Relaxed structures: P63/mmc NbSe2(0001) on Fm-3m HgF2(111)

4 cells of NbSe2(0001) on 3 of HgF2(111), with [2-1-10] along [1-21]; the film is strained by −2.1% and −2.1% in the plane and +1.3% along its normal. The learned potential PET-MAD placed the film on the substrate, for up to three pairs of terminations. DFT then relaxed up to 6 Å on each side of the interface, with the rest of the substrate held and the rest of the film rigid, and the same atoms of each slab alone.

The interface (42 F, 21 Hg, 8 Nb and 16 Se atoms), relaxed in r2SCAN+rVV10:
87
Lattice="0 6.7851 0 -5.8761 -3.3925 0 0 0 46.08" pbc="T T F"
F -1.961 -1.123 6.548
F -3.92 2.269 6.548
F -0.002 2.269 6.548
Hg -3.92 0.006 7.306
Hg -0.002 0.006 7.306
Hg -1.961 3.399 7.306
F -3.92 -2.257 8.107
F -1.961 1.136 8.107
F -0.003 4.528 8.107
F -3.921 0 9.746
F -0.003 0 9.746
F -1.962 3.393 9.746
Hg -1.959 1.13 10.516
Hg -3.918 4.522 10.516
Hg 0 4.522 10.516
F -1.959 -1.131 11.32
F -3.917 2.262 11.32
F 0 2.262 11.32
F -3.917 -2.262 12.919
F -1.959 1.131 12.919
F 0 4.523 12.919
Hg -1.959 -1.131 13.719
Hg -3.917 2.262 13.719
Hg 0 2.262 13.719
F -3.917 0 14.518
F 0 0 14.518
F -1.959 3.393 14.518
F -1.959 -1.131 16.118
F -3.917 2.262 16.118
F 0 2.262 16.118
Hg -3.917 0 16.917
Hg 0 0 16.917
Hg -1.959 3.393 16.917
F -3.917 -2.262 17.717
F -1.959 1.131 17.717
F 0 4.523 17.717
F -3.917 0 19.316
F 0 0 19.316
F -1.959 3.393 19.316
Hg -3.917 -2.262 20.116
Hg -1.959 1.131 20.116
Hg 0 4.523 20.116
F -1.959 -1.131 20.915
F -3.917 2.262 20.915
F 0 2.262 20.915
F -3.944 -2.242 22.504
F -1.958 1.135 22.498
F -0.013 4.511 22.509
Hg -1.961 -1.129 23.298
Hg -3.926 2.273 23.29
Hg -0.01 2.261 23.276
F -3.872 0.042 24.082
F -5.872 3.346 24.092
F -2.011 3.414 24.084
F -0.004 2.27 25.571
F -1.957 -1.129 25.742
F -3.932 2.259 25.786
Hg -3.92 0.003 26.475
Hg -0.001 0.011 26.477
Hg -1.96 3.393 26.477
F -3.995 -2.196 27.217
F -1.853 1.179 27.215
F -0.023 4.42 27.192
Se -5.831 -1.079 29.749
Se -2.931 0.603 29.815
Se -5.827 2.332 29.787
Se -2.882 3.988 29.827
Nb -4.901 -2.753 31.487
Nb -1.889 -1.071 31.484
Nb -4.904 0.594 31.488
Nb -1.866 2.278 31.487
Se -2.913 0.613 33.15
Se -2.897 4.001 33.132
Se -5.83 -1.076 33.203
Se -5.827 2.317 33.174
Se -3.869 -1.057 36.201
Se -0.931 0.64 36.201
Se -3.869 2.336 36.201
Se -0.931 4.032 36.201
Nb -4.848 -2.754 37.876
Nb -1.91 -1.057 37.876
Nb -4.848 0.639 37.876
Nb -1.91 2.335 37.876
Se -3.87 -1.056 39.573
Se -0.932 0.64 39.573
Se -3.87 2.336 39.573
Se -0.932 4.033 39.573

The strained slab of P63/mmc NbSe2(0001) alone (8 Nb and 16 Se atoms), relaxed in r2SCAN+rVV10:
24
Lattice="0 6.7851 0 -5.8761 -3.3925 0 0 0 23.04" pbc="T T F"
Se -5.831 -1.074 6.64
Se -2.893 0.622 6.64
Se -5.831 2.318 6.64
Se -2.893 4.014 6.64
Nb -4.854 -2.773 8.334
Nb -1.915 -1.077 8.334
Nb -4.854 0.619 8.334
Nb -1.915 2.316 8.334
Se -5.83 -1.073 10.011
Se -2.892 0.624 10.011
Se -5.83 2.32 10.011
Se -2.892 4.016 10.011
Se -3.862 -1.064 12.991
Se -0.924 0.632 12.991
Se -3.862 2.329 12.991
Se -0.924 4.025 12.991
Nb -4.842 -2.761 14.667
Nb -1.904 -1.065 14.667
Nb -4.842 0.632 14.667
Nb -1.904 2.328 14.667
Se -3.864 -1.063 16.364
Se -0.926 0.633 16.364
Se -3.864 2.329 16.364
Se -0.926 4.026 16.364
